Relaxed crystal structures

RbAuCl2 (I4/mcm), relaxed in r2SCAN+rVV10:
{"group": "I4/mcm", "cell": {"a": 7.76, "c": 7.648}, "sites": [["Rb", "4a", 0, 0, 0.25], ["Au", "4d", 0, 0.5, 0], ["Cl", "8h", 0.2082, 0.7082, 0]]}

RbAuCl2 (I-42m), relaxed in r2SCAN+rVV10:
{"group": "I-42m", "cell": {"a": 7.74, "c": 7.714}, "sites": [["Rb", "4c", 0, 0.5, 0], ["Au", "4e", 0, 0, 0.2066], ["Cl", "8i", 0.2089, 0.2089, 0.2288]]}

RbAuCl2 (P4/mmm), relaxed in r2SCAN+rVV10:
{"group": "P4/mmm", "cell": {"a": 4.066, "c": 7.849}, "sites": [["Au", "1a", 0, 0, 0], ["Rb", "1d", 0.5, 0.5, 0.5], ["Cl", "2g", 0, 0, 0.2895]]}

Rb4AuCl5 (C2/m), relaxed in r2SCAN+rVV10:
{"group": "C2/m", "cell": {"a": 5.549, "b": 5.575, "c": 19.148, "beta": 96.89}, "sites": [["Au", "2a", 0, 0, 0], ["Cl", "4i", 0.8385, 0, 0.1041], ["Rb", "4i", 0.3758, 0, 0.1947], ["Cl", "4i", 0.9159, 0, 0.2967], ["Rb", "4i", 0.4578, 0, 0.3983], ["Cl", "2c", 0, 0, 0.5]]}

Rb2AgAuCl4 (Fmmm), relaxed in r2SCAN+rVV10:
{"group": "Fmmm", "cell": {"a": 10.579, "b": 11.277, "c": 7.673}, "sites": [["Rb", "8f", 0.25, 0.25, 0.25], ["Au", "4a", 0, 0, 0], ["Ag", "4b", 0, 0, 0.5], ["Cl", "8g", 0.2164, 0, 0], ["Cl", "8h", 0, 0.2902, 0]]}
